Relaxed structures: P63mc MgTe(11-20) on I4/mmm Ba2HfS4(001)

2 cells of MgTe(11-20) on 5 of Ba2HfS4(001), with [1-10-1] along [2-10]; the film is strained by +4.7% and −1.3% in the plane and −1.1% along its normal. The learned potential PET-MAD placed the film on the substrate, for up to three pairs of terminations. DFT then relaxed up to 6 Å on each side of the interface, with the rest of the substrate held and the rest of the film rigid, and the same atoms of each slab alone.

The interface (30 Ba, 15 Hf, 32 Mg, 60 S and 32 Te atoms), relaxed in r2SCAN+rVV10:
169
Lattice="4.9221 9.8442 0 -9.8442 4.9221 0 0 0 53.76" pbc="T T F"
S -4.925 4.919 7.25
S -0.003 4.919 7.25
S -4.925 9.841 7.25
S -0.003 9.841 7.25
S 4.919 9.841 7.25
Ba -2.458 2.459 7.669
Ba -7.38 7.381 7.669
Ba -2.458 7.381 7.669
Ba 2.464 7.381 7.669
Ba -2.458 12.303 7.669
S -4.918 2.459 9.81
S 0.004 2.459 9.81
S -7.382 4.919 9.81
Hf -4.921 4.92 9.769
S -2.46 4.919 9.81
Hf 0.001 4.92 9.769
S -4.918 7.381 9.81
S 0.004 7.381 9.81
S -7.382 9.841 9.81
Hf -4.921 9.842 9.769
S -2.46 9.841 9.81
Hf 0.001 9.842 9.769
S 2.462 9.841 9.81
S -4.918 12.303 9.81
Hf -4.921 14.764 9.769
Ba -2.461 2.461 12.044
Ba -7.383 7.383 12.044
Ba -2.461 7.383 12.044
Ba 2.461 7.383 12.044
Ba -2.461 12.305 12.044
S 0 0 12.363
S -4.922 4.922 12.363
S 0 4.922 12.363
S -4.922 9.844 12.363
S 0 9.844 12.363
S -2.461 2.461 15.118
S -7.383 7.383 15.118
S -2.461 7.383 15.118
S 2.461 7.383 15.118
S -2.461 12.305 15.118
Ba 0 0 15.437
Ba -4.922 4.922 15.437
Ba 0 4.922 15.437
Ba -4.922 9.844 15.437
Ba 0 9.844 15.437
S -4.922 2.461 17.675
Hf -2.461 2.461 17.675
S 0 2.461 17.675
S -7.383 4.922 17.675
S -2.461 4.922 17.675
S 2.461 4.922 17.675
Hf -7.383 7.383 17.675
S -4.922 7.383 17.675
Hf -2.461 7.383 17.675
S 0 7.383 17.675
Hf 2.461 7.383 17.675
S -2.461 9.844 17.675
S 2.461 9.844 17.675
S -4.922 12.305 17.675
Hf -2.461 12.305 17.675
Ba 0 0 19.913
Ba -4.922 4.922 19.913
Ba 0 4.922 19.913
Ba -4.922 9.844 19.913
Ba 0 9.844 19.913
S -2.461 2.461 20.231
S -7.383 7.383 20.231
S -2.461 7.383 20.231
S 2.461 7.383 20.231
S -2.461 12.305 20.231
S 0 0 22.987
S -4.922 4.922 22.987
S 0 4.922 22.987
S -4.922 9.844 22.987
S 0 9.844 22.987
Ba -2.461 2.461 23.305
Ba -7.383 7.383 23.305
Ba -2.461 7.383 23.305
Ba 2.461 7.383 23.305
Ba -2.461 12.305 23.305
S -0.034 2.476 25.384
S -7.394 4.866 25.366
S -0.029 7.36 25.375
S -7.362 9.833 25.493
Hf -4.888 9.849 25.515
Hf 0.005 0.017 25.551
Hf -4.98 4.915 25.586
S -2.518 4.88 25.635
Hf -0.034 4.92 25.551
S -4.892 7.392 25.557
Hf 0.02 9.801 25.57
S 2.46 9.844 25.593
S -2.426 9.891 25.597
S -4.932 12.31 25.562
S 0.018 12.28 25.88
Ba -7.518 7.479 27.604
Ba 2.451 7.2 27.652
Ba -2.412 7.348 27.734
Ba -2.24 2.42 27.821
Ba -2.594 12.514 27.89
S -0.005 4.925 28.019
S -9.66 5.18 27.993
S -4.72 9.941 28.146
S -5.392 5.14 28.168
S 0.12 9.234 28.187
Mg -5.264 10.303 30.528
Mg -5.714 5.926 30.552
Mg 0.995 9.054 30.564
Te 0.254 11.766 30.62
Te 3.707 8.089 30.741
Te -7.14 8.354 30.844
Te -3 6.139 30.861
Mg -2.929 3.631 31.768
Te -3.424 10.109 32.743
Mg -4.983 14.551 32.747
Te -7.082 4.705 32.768
Te 0.349 7.312 32.81
Mg 1.224 4.543 32.882
Mg -1.3 11.893 32.935
Te -0.805 2.577 33.042
Mg -2.399 7.516 33.133
Mg -6.227 6.12 35.066
Mg 1.292 8.559 35.116
Te -7.041 8.854 35.138
Mg -4.884 10.637 35.101
Te 0.33 11.26 35.13
Mg -2.453 3.209 35.234
Te -3.408 5.906 35.187
Te 4.081 8.411 35.153
Te -0.864 2.671 37.392
Mg 1.272 4.479 37.392
Te -7.023 4.72 37.395
Te 0.361 7.181 37.395
Mg -2.428 7.347 37.394
Te -3.325 10.054 37.392
Mg -1.189 11.862 37.392
Mg -4.889 14.731 37.394
Mg -2.42 3.248 39.644
Te -3.331 5.95 39.646
Mg -6.119 6.117 39.645
Te 4.052 8.411 39.646
Mg 1.264 8.578 39.645
Te -7.016 8.823 39.644
Mg -4.881 10.632 39.644
Te 0.367 11.284 39.644
Te -0.864 2.671 41.895
Mg 1.272 4.479 41.895
Te -7.023 4.72 41.898
Te 0.361 7.181 41.898
Mg -2.428 7.347 41.897
Te -3.325 10.054 41.895
Mg -1.189 11.862 41.895
Mg -4.889 14.731 41.897
Mg -2.398 3.224 44.212
Te -3.31 5.956 44.158
Mg -6.12 6.079 44.213
Te 4.073 8.417 44.158
Mg 1.263 8.54 44.213
Te -7.029 8.817 44.153
Mg -4.859 10.607 44.212
Te 0.355 11.278 44.153
Mg 0.742 4.681 45.837
Mg -9.505 5.369 45.838
Mg -2.122 7.83 45.838
Mg -1.719 12.065 45.837
Te -1 2.721 46.544
Te -6.938 4.839 46.546
Te 0.446 7.3 46.546
Te -3.461 10.104 46.544

The strained slab of P63mc MgTe(11-20) alone (32 Mg and 32 Te atoms), relaxed in r2SCAN+rVV10:
64
Lattice="4.9221 9.8442 0 -9.8442 4.9221 0 0 0 30.24" pbc="T T F"
Te -3.269 6.119 7.091
Te 4.113 8.578 7.092
Te -7.174 8.92 7.095
Te 0.21 11.382 7.098
Mg -2.976 3.503 7.819
Mg -5.832 6.655 7.819
Mg 1.549 9.116 7.822
Mg -5.44 10.885 7.818
Mg 1.255 4.505 9.413
Mg -2.441 7.369 9.414
Mg -1.207 11.886 9.415
Mg -4.903 14.752 9.414
Te -0.907 2.713 9.507
Te -7.017 4.779 9.503
Te 0.366 7.241 9.504
Te -3.372 10.095 9.506
Te -3.335 5.99 11.722
Te 4.048 8.45 11.722
Te -7.047 8.854 11.722
Te 0.337 11.316 11.722
Mg -2.447 3.282 11.78
Mg -6.133 6.152 11.785
Mg 1.25 8.614 11.785
Mg -4.909 10.665 11.781
Te -0.874 2.674 13.995
Mg 1.262 4.483 13.995
Te -7.033 4.723 13.997
Te 0.351 7.184 13.997
Mg -2.438 7.351 13.996
Te -3.335 10.057 13.995
Mg -1.199 11.866 13.995
Mg -4.899 14.734 13.996
Mg -2.43 3.252 16.247
Te -3.341 5.954 16.249
Mg -6.13 6.12 16.248
Te 4.042 8.415 16.249
Mg 1.254 8.582 16.248
Te -7.026 8.827 16.247
Mg -4.891 10.635 16.247
Te 0.357 11.288 16.247
Te -0.874 2.674 18.498
Mg 1.262 4.483 18.498
Te -7.033 4.723 18.501
Te 0.351 7.184 18.501
Mg -2.438 7.351 18.5
Te -3.335 10.057 18.498
Mg -1.199 11.866 18.498
Mg -4.899 14.734 18.5
Mg -2.408 3.227 20.815
Te -3.32 5.96 20.761
Mg -6.131 6.083 20.816
Te 4.063 8.421 20.761
Mg 1.252 8.544 20.816
Te -7.039 8.82 20.756
Mg -4.869 10.611 20.815
Te 0.344 11.281 20.756
Mg 0.732 4.685 22.439
Mg -9.516 5.373 22.44
Mg -2.132 7.834 22.44
Mg -1.729 12.068 22.439
Te -1.01 2.725 23.146
Te -6.948 4.843 23.149
Te 0.436 7.304 23.149
Te -3.471 10.108 23.146
